Relaxed surfaces of Ba6TiCsRu4O18 (P-3m1)

Miller indices refer to the conventional cell with roughly a = 5.7 Å, c = 16.2 Å. A slab's termination, or an adsorbate's site, needn't be the most stable one. Unless it was free, the lattice is the bulk crystal's, which may come from another functional.

A (0001) slab (12 Ba, 2 Cs, 36 O, 8 Ru and 2 Ti atoms, net moment 0.1 μB), relaxed in PBEsol:
60
Lattice="5.7233 0 0 0 9.8862 0 0 0 32.5257" pbc="T T F"
Cs 2.862 4.998 8.458
O 0 1.737 10.538
O 1.363 4.104 10.493
O 4.36 4.104 10.493
O 2.862 6.69 10.538
O 1.492 9.05 10.607
O 4.231 9.05 10.607
Ba 2.862 1.584 10.742
Ba 0 6.698 10.84
Ru 0 3.304 11.474
Ru 2.862 8.265 11.542
Ba 0 0.038 12.722
Ba 2.862 4.946 12.691
O 1.356 2.545 12.824
O 4.367 2.545 12.824
O 0 4.879 12.834
O 1.502 7.461 12.881
O 4.222 7.461 12.881
O 2.862 9.829 12.88
Ru 0 3.326 14.051
Ru 2.862 8.257 14.089
Ba 2.862 1.678 14.998
Ba 0 6.611 15.021
O 0 1.669 15.141
O 1.44 4.154 15.146
O 4.283 4.154 15.146
O 2.862 6.61 15.176
O 1.419 9.088 15.171
O 4.304 9.088 15.171
Ti 0 0.028 16.263
Ti 2.862 4.971 16.263
O 2.862 3.332 17.35
O 1.419 0.855 17.355
O 4.304 0.855 17.355
O 1.44 5.789 17.38
O 4.283 5.789 17.38
O 0 8.273 17.384
Ba 0 3.332 17.504
Ba 2.862 8.265 17.527
Ru 2.862 1.686 18.436
Ru 0 6.617 18.474
O 2.862 0.114 19.646
O 1.502 2.482 19.645
O 4.222 2.482 19.645
O 0 5.064 19.692
O 1.356 7.398 19.702
O 4.367 7.398 19.702
Ba 0 0.018 19.804
Ba 2.862 4.997 19.835
Ru 2.862 1.678 20.984
Ru 0 6.638 21.052
Ba 0 3.245 21.686
Ba 2.862 8.359 21.784
O 1.492 0.893 21.919
O 4.231 0.893 21.919
O 2.862 3.253 21.987
O 1.363 5.839 22.033
O 4.36 5.839 22.033
O 0 8.205 21.987
Cs 2.862 4.944 24.068

A (10-11) slab (24 Ba, 4 Cs, 72 O, 16 Ru and 4 Ti atoms, net moment 1.4 μB), relaxed in PBEsol with the first 64 atoms held:
120
Lattice="5.7233 0 0 -2.8617 16.8938 0 0 0 34.9308" pbc="T T F"
Ba 2.862 14.725 12.52
O 0 14.866 12.568
Ba 2.862 4.741 12.914
O 1.359 2.522 13.134
O 4.364 2.522 13.134
O 0 4.968 13.065
Ba 0 12.036 13.422
Ru 0 1.125 13.527
O 2.862 12.161 13.544
O -1.495 9.727 13.605
O 1.495 9.727 13.605
O -1.42 16.736 13.999
O 1.42 16.736 13.999
Ru 0 3.576 14.277
Ti 0 15.439 14.461
Ru 2.862 10.408 14.644
O -1.42 14.143 14.923
O 1.42 14.143 14.923
O 1.367 4.258 15.316
O 4.356 4.258 15.316
O 0 1.824 15.378
Ru 2.862 12.859 15.394
Ba 2.862 1.949 15.499
O -1.502 11.463 15.787
O 1.502 11.463 15.787
O 2.862 9.017 15.857
Ba 0 9.244 16.007
O 0 16.013 16.353
Ba 2.862 16.154 16.402
Cs 2.862 6.265 16.823
Ba 0 13.27 17.244
O 2.862 13.411 17.292
Ba 0 3.286 17.638
O 2.862 3.513 17.789
O 1.502 1.067 17.858
O 4.221 1.067 17.858
Ba 2.862 10.581 18.146
O -1.367 8.272 18.33
O 1.367 8.272 18.33
O 0 10.706 18.268
Ru 0 16.564 18.251
O -1.442 15.281 18.723
O 1.442 15.281 18.723
Ru 2.862 2.122 19.002
Ti 2.862 13.985 19.185
Ru 0 8.954 19.368
O -1.442 12.688 19.647
O 1.442 12.688 19.647
O 1.495 2.803 20.04
O 4.229 2.803 20.04
O 2.862 0.369 20.102
Ru 0 11.405 20.118
Ba 0 0.494 20.223
O -1.359 10.008 20.511
O 1.359 10.008 20.511
O 0 7.562 20.581
Ba 2.862 7.789 20.731
O 2.862 14.558 21.077
Ba 0 14.699 21.126
Cs 0 4.81 21.547
Ba 2.862 11.815 21.968
O 0 11.956 22.017
Ba 2.862 1.832 22.363
O 0 2.058 22.513
O 2.862 6.258 8.108
Ba 0 5.927 8.203
O 1.517 3.829 8.421
O 4.206 3.829 8.421
Ba 2.862 13.442 8.839
O -1.466 11.15 8.932
O 1.466 11.15 8.932
O 0 13.546 8.887
Ru 2.862 2.502 8.965
O 1.417 1.243 9.358
O 4.306 1.243 9.358
Ru 2.862 4.979 9.389
Ru 0 11.712 9.778
Ti 0 0.096 9.918
O -1.508 15.573 10.16
O 1.508 15.573 10.16
O 1.481 5.724 10.421
O 4.242 5.724 10.421
Ru 0 14.39 10.611
O 2.862 3.263 10.695
Ba 0 3.41 10.739
O -1.291 12.913 10.959
O 1.291 12.913 10.959
O 0 10.434 11.115
Ba 2.862 10.61 11.298
O 0 0.556 11.661
Ba 2.862 0.665 11.71
Cs 0 7.687 12.024
O -1.476 16.537 22.631
O 1.476 16.537 22.631
Ba 0 9.185 22.828
O 2.862 9.182 23.045
Ru 2.862 15.155 22.973
O 1.482 6.805 23.189
O 4.241 6.805 23.189
O -1.419 13.85 23.426
O 1.419 13.85 23.426
Ru 0 0.688 23.786
Ti 0 12.603 23.93
Ru 2.862 7.514 24.24
O -1.409 11.232 24.344
O 1.409 11.232 24.344
O 1.412 1.387 24.765
O 4.311 1.387 24.765
Ba 0 15.948 24.801
Ru 2.862 9.947 24.901
O 2.862 15.797 24.864
Ba 0 6.483 25.249
O 1.457 8.589 25.345
O 4.267 8.589 25.345
O 2.862 6.069 25.439
Ba 2.862 13.199 25.62
O 0 13.171 25.72
Cs 2.862 3.23 26.144
Ba 0 10.495 26.454
O 2.862 10.755 26.606

A (01-11) slab (24 Ba, 4 Cs, 72 O, 16 Ru and 4 Ti atoms, net moment 0.1 μB), relaxed in PBEsol with the first 65 atoms held:
120
Lattice="5.7233 0 0 -2.8617 16.8772 0 0 0 35.342" pbc="T T F"
Ti 2.862 4.318 12.942
Ba 0 10.026 12.921
O 2.862 10.298 12.919
O 0 15.216 12.965
Ba 2.862 15.488 12.963
Ba 2.862 0.917 13.987
O 0 1.089 14.018
O 1.442 3.503 14.051
O 4.282 3.503 14.051
O 2.862 5.853 14.189
Ba 0 5.997 14.15
O 1.502 8.31 14.346
O 4.221 8.31 14.346
Ru 2.862 9.824 14.703
Ru 0 2.704 15.16
O -1.495 10.97 15.182
O 1.495 10.97 15.182
Cs 0 13.477 15.307
O -1.495 15.983 15.432
O 1.495 15.983 15.432
Ru 2.862 7.373 15.453
Ru 0 0.252 15.91
O 1.359 1.766 16.267
O 4.364 1.766 16.267
O 0 4.223 16.424
Ba 2.862 4.079 16.463
O 1.42 6.574 16.562
O 4.303 6.574 16.562
O 2.862 8.988 16.595
Ba 0 9.159 16.626
Ba 2.862 11.465 17.65
O 0 11.737 17.648
Ba 2.862 0.05 17.692
Ti 0 5.758 17.671
O 2.862 16.656 17.694
Ba 0 2.357 18.716
O 2.862 2.528 18.747
O 1.42 4.942 18.779
O 4.303 4.942 18.779
O 0 7.293 18.918
Ba 2.862 7.437 18.879
O -1.359 9.75 19.075
O 1.359 9.75 19.075
Ru 0 11.263 19.432
Ru 2.862 4.143 19.889
O -1.367 12.41 19.91
O 1.367 12.41 19.91
Cs 2.862 14.916 20.035
O 1.495 0.546 20.16
O 4.229 0.546 20.16
Ru 0 8.812 20.182
Ru 2.862 1.692 20.639
O 1.502 3.206 20.996
O 4.221 3.206 20.996
Ba 0 5.519 21.192
O 2.862 5.663 21.153
O 1.442 8.013 21.291
O 4.282 8.013 21.291
O 0 10.427 21.324
Ba 2.862 10.599 21.355
O 2.862 1.218 22.423
Ba 0 1.49 22.421
Ti 2.862 7.197 22.4
Ba 0 12.905 22.379
O 2.862 13.177 22.377
O 0 8.742 8.097
Ba 2.862 8.599 8.403
O 1.475 2.058 9.444
O 4.249 2.058 9.444
O 0 16.527 9.356
Ba 2.862 16.627 9.376
Ba 2.862 4.478 9.51
O 0 4.488 9.634
O 1.417 6.851 9.634
O 4.306 6.851 9.634
Ru 0 8.349 9.883
O -1.383 9.528 10.329
O 1.383 9.528 10.329
Ru 2.862 1.315 10.37
Cs 2.862 12.014 10.511
Ru 0 5.957 10.703
O -1.449 14.544 10.723
O 1.449 14.544 10.723
Ru 0 15.543 11.138
O 1.536 0.251 11.507
O 4.187 0.251 11.507
Ba 0 2.682 11.699
O 2.862 2.814 11.715
O 0 7.647 11.842
O 1.451 5.182 11.851
O 4.272 5.182 11.851
Ba 2.862 7.708 11.919
Ba 2.862 3.772 23.401
O 0 3.902 23.496
O 1.445 6.367 23.516
O 4.278 6.367 23.516
Ba 0 8.885 23.46
O 2.862 8.713 23.693
O -1.467 11.21 23.863
O 1.467 11.21 23.863
Ru 2.862 12.734 24.195
Ru 0 5.509 24.633
O -1.435 13.845 24.587
O 1.435 13.845 24.587
Cs 0 16.363 24.76
O 1.372 1.982 24.987
O 4.351 1.982 24.987
Ru 2.862 10.311 24.954
Ru 0 3.17 25.459
O 1.431 4.635 25.725
O 4.292 4.635 25.725
Ba 2.862 6.859 25.697
Ba 0 12.141 25.903
O 0 7.054 25.971
O -1.441 9.463 26.132
O 1.441 9.463 26.132
O 2.862 11.913 26.058
Ti 0 8.641 26.74
Ba 2.862 2.859 26.919
O 0 2.739 27.236

A (10-10) slab (36 Ba, 6 Cs, 108 O, 24 Ru and 6 Ti atoms), relaxed in PBEsol:
180
Lattice="11.4233 0 0 -5.6872 16.1458 0 0 0 32.8943" pbc="T T F"
O 0.009 5.535 8.065
O 5.721 5.535 8.065
Ba 2.856 5.187 8.288
Ba 8.568 5.187 8.288
O 4.411 3.247 8.999
O 10.122 3.247 8.999
O 1.38 3.307 9.089
O 7.091 3.307 9.09
Ru 0 4.673 9.669
Ru 5.712 4.673 9.669
Ru 0.009 2.195 9.952
Ru 5.721 2.195 9.952
O -2.826 14.763 10.132
O 2.886 14.763 10.132
Ba 0.01 14.895 10.11
Ba 5.721 14.895 10.11
O -1.432 5.631 10.413
O 4.28 5.631 10.413
O 1.333 5.705 10.462
O 7.045 5.705 10.462
O 1.368 0.978 10.643
O 7.079 0.978 10.643
O 4.31 0.99 10.692
O 10.022 0.99 10.692
O -0.021 3.385 11.43
O 5.691 3.385 11.429
Cs 2.859 8.039 11.362
Cs 8.57 8.039 11.362
Ti -2.825 16.047 11.401
Ti 2.886 16.047 11.401
Ba 2.849 3.445 11.465
Ba 8.561 3.445 11.465
O 0.005 12.755 11.566
O 5.716 12.755 11.566
Ba -2.85 12.573 11.687
Ba 2.862 12.573 11.687
O -1.406 10.39 12.386
O 1.416 10.396 12.387
O 4.305 10.39 12.386
O 7.128 10.396 12.387
O -4.293 15.034 12.404
O -1.412 15.03 12.422
O 1.419 15.034 12.404
O 4.3 15.03 12.422
Ba -0.007 5.464 13.078
Ba 5.705 5.464 13.078
O 2.852 5.69 13.121
O 8.564 5.69 13.121
Ru 0.002 11.316 13.093
Ru 5.714 11.316 13.092
O 2.833 1.125 13.152
O 8.544 1.125 13.152
Ba -0.014 1.21 13.201
Ba 5.697 1.21 13.201
Ru 0.005 13.911 13.203
Ru 5.717 13.911 13.203
O -4.345 12.681 13.924
O -1.361 12.675 13.93
O 1.367 12.681 13.924
O 4.35 12.675 13.93
O 1.48 3.412 13.981
O 4.21 3.412 13.985
O 7.191 3.412 13.981
O 9.921 3.412 13.985
Ru 2.847 4.767 14.735
Ru 8.559 4.767 14.735
O 0.004 10.403 14.709
O 5.715 10.403 14.709
Ru 2.838 2.202 14.767
Ru 8.55 2.202 14.767
Ba -2.855 14.898 14.828
Ba 2.857 14.898 14.828
Ba -2.856 10.629 14.867
Ba 2.856 10.629 14.867
O 0.004 14.989 14.865
O 5.716 14.989 14.865
O 1.475 5.748 15.499
O 7.187 5.748 15.499
O -1.504 5.756 15.504
O 4.208 5.756 15.504
O 1.398 1.108 15.613
O 4.266 1.106 15.606
O 7.11 1.108 15.613
O 9.978 1.106 15.606
O 2.839 3.456 16.334
O 8.55 3.456 16.334
Ti 5.688 0.009 16.447
Ti 11.4 0.009 16.447
Ba -0.015 3.604 16.428
Ba 5.697 3.604 16.428
Cs -0.011 8.082 16.447
Cs 5.701 8.082 16.447
Ba -0.007 12.559 16.466
Ba 5.705 12.559 16.467
O -2.861 12.707 16.56
O 2.851 12.707 16.56
O -4.289 15.057 17.288
O -1.421 15.055 17.281
O 1.423 15.057 17.288
O 4.291 15.055 17.281
O -1.497 10.415 17.395
O 1.482 10.407 17.39
O 4.214 10.415 17.395
O 7.193 10.407 17.39
O -0.026 1.174 18.029
O 5.686 1.174 18.029
Ba 2.834 5.534 18.027
Ba 8.546 5.534 18.027
Ba 2.833 1.265 18.067
Ba 8.544 1.265 18.067
Ru -2.86 13.961 18.127
Ru 2.852 13.961 18.127
O -0.026 5.76 18.185
O 5.686 5.76 18.185
Ru -2.869 11.396 18.159
Ru 2.842 11.396 18.159
O -4.232 12.751 18.91
O -1.502 12.751 18.913
O 1.48 12.751 18.91
O 4.21 12.751 18.913
O 1.339 3.488 18.965
O 4.322 3.482 18.97
O 7.051 3.488 18.965
O 10.034 3.482 18.97
Ru -0.028 2.252 19.691
Ru 5.684 2.252 19.691
O -2.855 15.038 19.742
Ba -0.008 14.953 19.693
O 2.857 15.038 19.742
Ba 5.704 14.953 19.693
Ru -0.024 4.847 19.802
Ru 5.687 4.847 19.802
O -2.875 10.473 19.773
O 2.837 10.473 19.773
Ba -0.015 10.699 19.816
Ba 5.696 10.699 19.816
O 1.39 1.133 20.472
O 4.271 1.129 20.49
O 7.102 1.133 20.472
O 9.982 1.129 20.49
O -1.439 5.767 20.507
O 1.384 5.773 20.509
O 4.273 5.767 20.507
O 7.096 5.773 20.508
Ba 2.828 3.59 21.207
Ba 8.54 3.59 21.207
O -0.027 3.408 21.328
O 5.685 3.408 21.328
Ba -2.872 12.719 21.429
Ba 2.84 12.718 21.429
Ti 2.803 0.116 21.494
Ti 8.515 0.116 21.494
Cs 2.831 8.124 21.532
Cs 8.543 8.124 21.532
O -0.001 12.778 21.465
O 5.71 12.778 21.465
O -4.332 15.173 22.202
O 1.379 15.173 22.202
O -1.39 15.185 22.251
O 4.322 15.185 22.251
O -1.355 10.458 22.433
O 4.356 10.458 22.433
O 1.41 10.533 22.482
O 7.121 10.533 22.482
Ba -0.032 1.268 22.785
Ba 5.68 1.268 22.784
O 2.804 1.4 22.762
O 8.515 1.4 22.762
Ru -0.031 13.968 22.943
Ru 5.681 13.968 22.943
Ru -0.023 11.49 23.225
Ru 5.689 11.49 23.225
O -1.402 12.856 23.805
O 4.31 12.856 23.805
O -4.433 12.916 23.896
O 1.279 12.916 23.896
Ba -2.878 10.976 24.606
Ba 2.833 10.976 24.606
O -0.031 10.628 24.829
O 5.68 10.628 24.83

A (01-13) slab (24 Ba, 4 Cs, 72 O, 16 Ru and 4 Ti atoms, net moment 4.5 μB), relaxed in PBEsol with the first 47 atoms held:
120
Lattice="5.7233 0 0 -2.8617 21.9033 0 0 0 30.6277" pbc="T T F"
Ba 2.862 8.716 12.661
O 1.359 2.474 12.753
O 4.364 2.474 12.753
O 0 8.603 12.758
Ru 0 0.955 13.085
O -1.495 21.617 13.148
O 1.495 21.617 13.148
Ru 0 10.52 13.242
O 2.862 15.404 13.337
Ba 2.862 12.637 13.529
Ba 0 15.16 13.456
O 1.42 6.423 13.648
O 4.303 6.423 13.648
O 0 12.469 13.575
Cs 0 19.302 14.118
O 1.442 10.278 14.587
O 4.282 10.278 14.587
Ba 0 4.064 14.707
O 2.862 4.232 14.661
Ba 2.862 1.542 14.779
O 0 1.297 14.899
Ru 2.862 6.182 14.993
O -1.495 16.987 15.087
O 1.495 16.987 15.087
Ru 2.862 15.747 15.15
O 2.862 8.098 15.477
O -1.502 14.227 15.482
O 1.502 14.227 15.482
Ba 0 7.985 15.575
Ti 2.862 10.021 15.94
Ba 0 12.056 16.304
O 1.502 5.814 16.397
O 4.221 5.814 16.397
O 2.862 11.943 16.402
Ru 2.862 4.295 16.729
O 1.495 3.054 16.792
O 4.229 3.054 16.792
Ru 2.862 13.86 16.886
O 0 18.744 16.98
Ba 2.862 18.5 17.1
O 2.862 15.81 17.219
Ba 0 15.978 17.172
O 1.442 9.764 17.292
O 4.282 9.764 17.292
Cs 0 0.739 17.761
O -1.42 13.618 18.231
O 1.42 13.618 18.231
O 3.298 2.428 7.572
O 0.4 18.845 7.961
O 1.465 7.549 8.326
O 4.266 7.556 8.324
Ba 5.393 0.962 8.427
Ti 2.88 3.439 8.926
O 2.868 5.287 9.02
Ba 0.005 5.532 9.068
Ru 2.867 7.359 9.435
Ru -0.176 19.579 9.366
O -1.353 20.995 9.362
O 1.161 20.995 9.448
O 0 11.856 9.667
O -1.613 18.493 9.739
O 1.31 2.96 9.799
Ba 0.003 9.179 9.893
O 2.864 9.182 9.939
Ba 2.862 11.796 9.913
O 4.25 3.021 10.046
Cs 2.872 15.928 10.404
O 1.405 6.976 10.941
O 4.322 6.973 10.94
O -0.02 0.87 11.019
O 0.453 19.075 11.008
Ba 2.802 0.722 11.148
Ba 2.769 20.069 11.218
Ru -0.008 2.817 11.371
O -1.37 13.596 11.353
O 1.37 13.592 11.357
Ru 0 12.344 11.476
O 0.012 4.757 11.77
O -1.38 10.876 11.86
O 1.378 10.875 11.859
Ba 2.864 4.763 11.977
Ti 0.004 6.706 12.269
Ba 2.858 7.385 18.325
O -0.009 7.541 18.378
Ba 0 4.789 18.524
O 2.868 4.669 18.55
Ru -0.004 9.527 18.675
Ru 0 19.053 18.806
O -1.39 20.319 18.806
O 1.371 20.339 18.837
Ba 2.858 11.247 19
O -1.355 17.556 19.081
O 1.361 17.56 19.082
O -0.002 11.487 19.193
Ti 0 13.421 19.441
O 0.002 15.239 19.96
Ba 2.863 15.431 19.965
O 1.392 9.252 20.121
O 4.313 9.254 20.116
O 0.363 2.667 20.339
Ru -0.013 7.754 20.411
O 1.368 6.523 20.553
O 4.334 6.513 20.561
Ru 0.004 17.139 20.617
Ba -0.049 21.632 20.633
Ba 2.87 19.035 20.859
O 0.004 19.128 20.907
O -1.377 13.096 21.117
O 1.372 13.094 21.116
Ru 5.419 1.452 21.44
Cs 2.723 4.208 21.42
O -2.489 21.706 21.515
O -1.414 16.889 21.676
O 1.42 16.887 21.677
Ba -0.005 10.732 21.812
Ru 2.859 12.458 21.895
Ba 2.855 8.123 21.997
O 3.905 1.718 22.272
O -0.013 8.223 22.264
O 2.857 10.935 22.813

A (10-11) slab (24 Ba, 4 Cs, 72 O, 16 Ru and 4 Ti atoms, net moment 0.7 μB), relaxed in PBEsol with the first 63 atoms held:
120
Lattice="5.7233 0 0 -2.8617 16.8938 0 0 0 34.8556" pbc="T T F"
Cs 0 4.81 12.493
Ba 2.862 11.815 12.914
O 0 11.956 12.963
Ba 2.862 1.832 13.309
O 0 2.058 13.459
O -1.502 16.506 13.528
O 1.502 16.506 13.528
Ba 0 9.127 13.817
O 2.862 9.252 13.938
Ru 2.862 15.11 13.921
O 1.495 6.817 14
O 4.229 6.817 14
O -1.42 13.826 14.393
O 1.42 13.826 14.393
Ru 0 0.667 14.672
Ti 0 12.53 14.855
Ru 2.862 7.499 15.038
O -1.42 11.233 15.317
O 1.42 11.233 15.317
O 1.367 1.349 15.71
O 4.356 1.349 15.71
Ru 2.862 9.95 15.789
O 2.862 15.808 15.772
Ba 0 15.933 15.894
O 1.502 8.554 16.182
O 4.221 8.554 16.182
O 2.862 6.108 16.251
Ba 0 6.334 16.402
O 0 13.104 16.748
Ba 2.862 13.244 16.796
Cs 2.862 3.356 17.217
Ba 0 10.361 17.638
O 2.862 10.502 17.687
Ba 0 0.377 18.033
O 2.862 0.604 18.183
O -1.359 15.052 18.253
O 1.359 15.052 18.253
Ba 2.862 7.672 18.541
Ru 0 13.655 18.646
O 1.367 5.363 18.724
O 4.356 5.363 18.724
O 0 7.797 18.662
O -1.442 12.372 19.117
O 1.442 12.372 19.117
Ru 0 16.106 19.396
Ti 2.862 11.075 19.579
Ru 0 6.044 19.763
O -1.442 9.779 20.041
O 1.442 9.779 20.041
O -1.367 16.788 20.435
O 1.367 16.788 20.435
Ru 0 8.496 20.513
O 0 14.354 20.496
Ba 2.862 14.478 20.618
O 1.359 7.099 20.906
O 4.364 7.099 20.906
O 0 4.653 20.975
Ba 2.862 4.88 21.126
O 2.862 11.649 21.472
Ba 0 11.79 21.52
Cs 0 1.901 21.941
Ba 2.862 8.906 22.363
O 0 9.047 22.411
O 2.862 13.127 8.396
Ba 0 13.258 8.424
O 2.862 3.468 8.61
Ba 0 3.139 8.724
O 1.513 1.023 8.832
O 4.21 1.023 8.832
Ba 2.862 10.547 9.215
O 0 10.772 9.192
O 1.419 8.305 9.307
O 4.304 8.305 9.307
Ru 0 16.6 9.339
O -1.387 15.225 9.627
O 1.387 15.225 9.627
Ru 2.862 2.146 9.846
Ti 2.862 13.951 9.99
Ru 0 8.929 10.216
O -1.427 12.698 10.65
O 1.427 12.698 10.65
O 1.483 2.842 10.901
O 4.241 2.842 10.901
Ba 0 0.421 11.143
O 2.862 0.36 11.106
Ru 0 11.401 11.079
O -1.356 10.005 11.418
O 1.356 10.005 11.418
O 0 7.579 11.488
Ba 2.862 7.718 11.641
O 2.862 14.582 12.064
Ba 0 14.655 12.112
Ba 0 15.833 22.724
O -1.494 13.626 23.026
O 1.494 13.626 23.026
O 2.862 16.042 22.99
Ba 0 6.297 23.292
O 2.862 6.289 23.35
Ru 2.862 12.22 23.359
O 1.48 3.838 23.553
O 4.243 3.838 23.553
O -1.444 10.92 23.792
O 1.444 10.92 23.792
Ru 2.862 14.66 24.222
Ti 0 9.627 24.439
Ru 2.862 4.547 24.597
O 1.474 8.366 24.804
O 4.249 8.366 24.804
Ru 2.862 6.978 25.124
Ba 0 13.024 25.184
O -1.452 15.336 25.206
O 1.452 15.336 25.206
O 2.862 12.838 25.259
O 1.521 5.651 25.645
O 4.203 5.651 25.645
Ba 0 3.643 25.695
O 2.862 3.138 25.823
Ba 2.862 10.335 25.994
O 0 10.476 26.035
Cs 2.862 0.313 26.548

A (10-12) slab (36 Ba, 6 Cs, 108 O, 24 Ru and 6 Ti atoms), relaxed in PBEsol:
180
Lattice="11.4233 0 0 0.0478 18.9351 0 0 0 29.3422" pbc="T T F"
O 1.453 8.537 8.215
O 4.291 8.539 8.219
O 7.165 8.537 8.215
O 10.002 8.539 8.219
O 0.042 13.42 8.6
O 5.754 13.42 8.6
Ba 2.873 13.542 8.647
Ba 8.585 13.542 8.647
Ba 5.728 10.736 8.704
Ba 11.439 10.736 8.704
O 2.871 10.955 8.744
O 8.582 10.955 8.744
Ru 2.87 8.919 9.251
Ru 8.581 8.919 9.251
O 2.873 7.268 10.136
O 8.584 7.268 10.136
O 1.614 17.935 10.091
O 7.326 17.935 10.091
Ba 5.725 7.424 10.335
Ba 11.437 7.424 10.335
O 4.252 15.137 10.296
O 9.964 15.137 10.296
O 4.288 17.938 10.254
O 9.999 17.938 10.254
Cs 2.859 4.461 10.441
Cs 8.571 4.461 10.441
Ti 0.048 13.81 10.358
Ti 5.759 13.81 10.358
O 1.484 15.114 10.368
O 7.195 15.114 10.368
Ru 2.906 16.53 10.365
Ru 8.617 16.53 10.365
Ba 5.704 0.977 10.577
Ba 11.416 0.977 10.577
O 2.846 1.465 10.59
O 8.558 1.465 10.59
O 1.516 9.628 10.701
O 4.228 9.639 10.699
O 7.228 9.628 10.701
O 9.94 9.639 10.699
Ru 2.873 11.064 10.742
Ru 8.585 11.064 10.742
O 1.447 12.419 10.681
O 4.286 12.438 10.668
O 7.159 12.419 10.681
O 9.998 12.438 10.668
Ru 2.893 18.765 11.458
Ru 8.604 18.765 11.458
Ba 5.741 16.741 12.317
Ba 11.453 16.741 12.317
O 2.876 16.753 12.255
O 8.587 16.753 12.255
O 1.368 5.785 12.358
O 4.355 5.779 12.354
O 7.08 5.785 12.358
O 10.066 5.779 12.354
O 5.716 13.902 12.518
O 11.428 13.902 12.518
O 1.394 0.216 12.583
O 7.105 0.216 12.583
Ba 5.724 11 12.633
Ba 11.436 11 12.633
Ba 2.873 13.948 12.592
Ba 8.585 13.948 12.592
O 4.149 0.299 12.693
O 9.86 0.299 12.693
Ba 2.864 8.135 12.748
Ba 8.575 8.135 12.748
O 2.872 11.075 12.721
O 8.584 11.075 12.721
O 5.719 8.192 12.89
O 11.43 8.192 12.89
Ru 5.714 6.23 13.539
Ru 11.426 6.23 13.539
O 5.712 4.606 14.432
O 11.424 4.606 14.432
Ru 5.727 13.932 14.456
Ru 11.438 13.932 14.456
O 1.389 15.374 14.452
O 4.363 15.375 14.452
O 7.101 15.374 14.452
O 10.075 15.375 14.452
Ba 2.857 4.753 14.594
Ba 8.569 4.753 14.594
O 1.444 12.557 14.57
O 4.29 12.554 14.58
O 7.156 12.557 14.57
O 10.002 12.554 14.58
Cs 5.701 1.705 14.671
Cs 11.412 1.705 14.671
Ti 2.869 11.172 14.671
Ti 8.58 11.172 14.671
Ba 2.88 17.591 14.748
Ba 8.592 17.591 14.748
O 1.447 9.79 14.762
O 4.293 9.788 14.772
O 7.158 9.79 14.762
O 10.005 9.788 14.772
O 1.374 6.97 14.891
O 4.348 6.971 14.891
O 7.085 6.97 14.891
O 10.06 6.971 14.891
Ru 5.722 8.413 14.887
Ru 11.434 8.413 14.887
O 5.737 17.739 14.91
O 11.448 17.739 14.91
Ru 5.735 16.114 15.803
Ru 11.447 16.114 15.803
O 5.73 14.152 16.452
O 11.442 14.152 16.452
O 1.541 3.11 16.649
O 7.253 3.11 16.649
O 2.865 11.27 16.621
O 8.576 11.27 16.621
Ba 2.874 14.209 16.595
Ba 8.585 14.209 16.595
Ba 2.864 8.397 16.75
Ba 8.576 8.397 16.75
Ba 5.725 11.344 16.709
Ba 11.436 11.344 16.709
O 4.296 3.193 16.759
O 10.008 3.193 16.759
O 0.021 8.443 16.825
O 5.733 8.443 16.825
Ba 5.708 5.604 17.025
Ba 11.42 5.604 17.025
O 1.383 16.566 16.988
O 4.369 16.56 16.984
O 7.094 16.566 16.988
O 10.08 16.56 16.984
O 2.861 5.592 17.087
O 8.573 5.592 17.087
Ru 2.845 3.58 17.884
Ru 8.556 3.58 17.884
Ru 2.864 11.28 18.6
Ru 8.576 11.28 18.6
O 1.509 12.706 18.643
O 4.221 12.717 18.641
O 7.221 12.706 18.643
O 9.933 12.717 18.641
O 1.451 9.906 18.674
O 4.29 9.925 18.661
O 7.163 9.906 18.674
O 10.002 9.925 18.661
O 2.843 1.944 18.753
O 8.555 1.944 18.753
Ba 5.697 2.432 18.765
Ba 11.408 2.432 18.765
Cs 2.878 17.884 18.902
Cs 8.59 17.884 18.902
Ru 2.832 5.814 18.977
Ru 8.543 5.814 18.977
O 1.485 7.208 19.046
O 4.254 7.23 18.974
O 7.197 7.208 19.046
O 9.965 7.23 18.974
Ti 5.69 8.535 18.984
Ti 11.401 8.535 18.984
Ba 5.723 14.921 19.007
Ba 11.435 14.921 19.007
O 1.45 4.407 19.088
O 7.161 4.407 19.088
O 2.865 15.076 19.206
O 8.576 15.076 19.206
O 4.123 4.409 19.251
O 9.834 4.409 19.251
Ru 2.868 13.425 20.091
Ru 8.579 13.425 20.091
O 2.867 11.39 20.599
O 8.578 11.39 20.599
Ba 5.721 11.608 20.639
Ba 11.433 11.608 20.639
Ba 2.864 8.803 20.695
Ba 8.576 8.803 20.695
O 5.695 8.924 20.743
O 11.407 8.924 20.743
O 1.447 13.806 21.123
O 4.284 13.807 21.127
O 7.158 13.806 21.123
O 9.996 13.807 21.127
